Tetragonal CdInGaSnAs4 from first principles

CdInGaSnAs4 was built from CdIn2SnAs4 (I-42m; itself a constructed crystal) by replacing 50% of the In by Ga in an ordered pattern.

Method
The geometry is from r2SCAN (our DFT code, 500 eV cutoff) under symmetry constraints. Single-point runs followed with G0W0@r2SCAN (VASP). Values from PBEsol (our DFT code) follow a separate relaxation.

Computing times, on virtual CPUs of a shared AMD EPYC server
Method | k-points | One run
r2SCAN (our DFT code) | 6×6×6 | 94 s on 1 CPU
r2SCAN (VASP) | 6×6×6 | not given
PBEsol (our DFT code) | 6×6×6 | 56 s on 1 CPU
r2SCAN+D3(BJ) (GPAW) | 6×6×6 | not given
HSE06 (our DFT code) | 3×3×3 | 70 s on 1 CPU
HISS (our DFT code) | 3×3×3 | 78 s on 1 CPU
G0W0@r2SCAN (VASP) | 3×3×3 | not given
evGW0@r2SCAN (VASP) | 3×3×3 | not given
One run is the wall time to compute the 8-atom cell from scratch, at fixed geometry with those k-points, plus any analysis of its bands, orbitals and charges, which differs between methods. Semilocal runs correct the energies, forces and stresses of HSE06 (our DFT code) and HISS (our DFT code) for a coarse k-mesh, and a single run's time leaves them out.

The G0W0@r2SCAN gap is rough, as its basis and k-mesh aren't fully converged.

Structure
data_CdInGaSnAs4
_symmetry_space_group_name_H-M 'I-4'
_symmetry_Int_Tables_number 82
_cell_length_a 6.011
_cell_length_b 6.011
_cell_length_c 11.898
_cell_angle_alpha 90
_cell_angle_beta 90
_cell_angle_gamma 90
loop_
_atom_site_label
_atom_site_fract_x
_atom_site_fract_y
_atom_site_fract_z
As1 0.2644 0.2384 0.1296
Cd1 0 0 0
Ga1 0.5 0 0.25
In1 0 0.5 0.25
Sn1 0 0 0.5

Stability
At 0 K, r2SCAN finds no imaginary vibration at the zone centre.

Properties
Property | r2SCAN | G0W0@r2SCAN | PBEsol
Band gap (eV) | 0.16 | 0.43 | 0.00
Formation energy (eV/atom) | −0.306 | n/a | −0.166
Volume per atom (Å³) | 26.87 | n/a | 26.58
Bulk modulus (GPa) | n/a | n/a | 58
Shear modulus (GPa) | n/a | n/a | 28

The r2SCAN gap is so narrow that the bands may be crossed or inverted. The self-consistent evGW0@r2SCAN in the program VASP gives a band gap of 0.49 eV. The hybrid HISS in our DFT code disagrees on the band gap, giving 0.91 eV.